Relaxed structures: SrFI on SnS2

In the stack, the two sheets are strained by up to about 3% to share a cell.

The stack (F20I20S30Sn15Sr20), relaxed in r2SCAN+rVV10:
105
Lattice="13.2491 0 0 -0.2522 13.2467 0 0 0 26.5785" pbc="T T F"
S 7.649 0.291 7.006
S 4.099 1.176 7.005
S 0.548 2.062 7.005
S 10.251 2.944 7.002
S 6.7 3.827 7.004
S 3.149 4.71 7.007
S 12.849 5.591 7.005
S 9.297 6.476 7.007
S 5.746 7.361 7.008
S 2.199 8.243 7.006
S 11.898 9.127 7.007
S 8.347 10.011 7.009
S 4.799 10.89 7.008
S 1.248 11.773 7.009
S 10.946 12.657 7.009
Sn 0 0.002 8.465
Sn 9.699 0.884 8.464
Sn 6.148 1.767 8.464
Sn 2.598 2.649 8.465
Sn 12.299 3.532 8.465
Sn 8.749 4.415 8.465
Sn 5.2 5.297 8.465
Sn 1.65 6.18 8.466
Sn 11.348 7.064 8.466
Sn 7.798 7.947 8.467
Sn 4.248 8.83 8.468
Sn 0.698 9.714 8.468
Sn 10.398 10.597 8.469
Sn 6.848 11.48 8.469
Sn 3.298 12.365 8.467
S 2.047 0.596 9.922
S 11.752 1.476 9.917
S 8.204 2.357 9.916
S 4.656 3.237 9.922
S 1.104 4.117 9.93
S 10.796 5.003 9.929
S 7.241 5.886 9.928
S 3.693 6.766 9.926
S 0.144 7.65 9.924
S 9.847 8.533 9.927
S 6.301 9.417 9.932
S 2.75 10.303 9.933
S 12.447 11.188 9.935
S 8.898 12.07 9.934
S 5.345 12.957 9.929
I 11.557 0.827 13.586
I 7.552 2.155 13.586
I 3.553 3.483 13.578
I 12.807 4.808 13.571
I 8.812 6.132 13.572
I 4.814 7.458 13.575
I 0.811 8.784 13.576
I 10.058 10.107 13.573
I 6.059 11.428 13.573
I 2.059 12.748 13.579
Sr 4.935 0.832 15.227
Sr 0.935 2.157 15.228
Sr 10.184 3.482 15.228
Sr 6.184 4.807 15.227
Sr 2.184 6.131 15.227
Sr 11.433 7.456 15.227
Sr 7.433 8.781 15.226
Sr 3.433 10.105 15.226
Sr 12.682 11.429 15.226
Sr 8.682 12.754 15.227
F 0.31 0.171 16.581
F 6.934 0.17 16.577
F 2.934 1.496 16.576
F 9.559 1.496 16.581
F 5.558 2.821 16.581
F 12.184 2.821 16.576
F 1.559 4.145 16.581
F 8.184 4.145 16.576
F 4.184 5.47 16.576
F 10.808 5.469 16.581
F 0.184 6.794 16.576
F 6.809 6.794 16.581
F 2.808 8.119 16.581
F 9.433 8.119 16.577
F 5.433 9.444 16.577
F 12.057 9.443 16.581
F 1.433 10.768 16.578
F 8.058 10.768 16.581
F 4.058 12.093 16.581
F 10.682 12.092 16.577
Sr 11.559 0.832 17.931
Sr 7.559 2.157 17.931
Sr 3.559 3.481 17.932
Sr 12.809 4.806 17.932
Sr 8.809 6.131 17.932
Sr 4.809 7.456 17.931
Sr 0.809 8.781 17.931
Sr 10.058 10.105 17.931
Sr 6.058 11.43 17.931
Sr 2.058 12.754 17.931
I 4.935 0.832 19.583
I 0.935 2.157 19.583
I 10.184 3.481 19.583
I 6.184 4.806 19.583
I 2.184 6.131 19.583
I 11.433 7.455 19.583
I 7.433 8.78 19.583
I 3.433 10.105 19.584
I 12.682 11.429 19.583
I 8.682 12.754 19.583
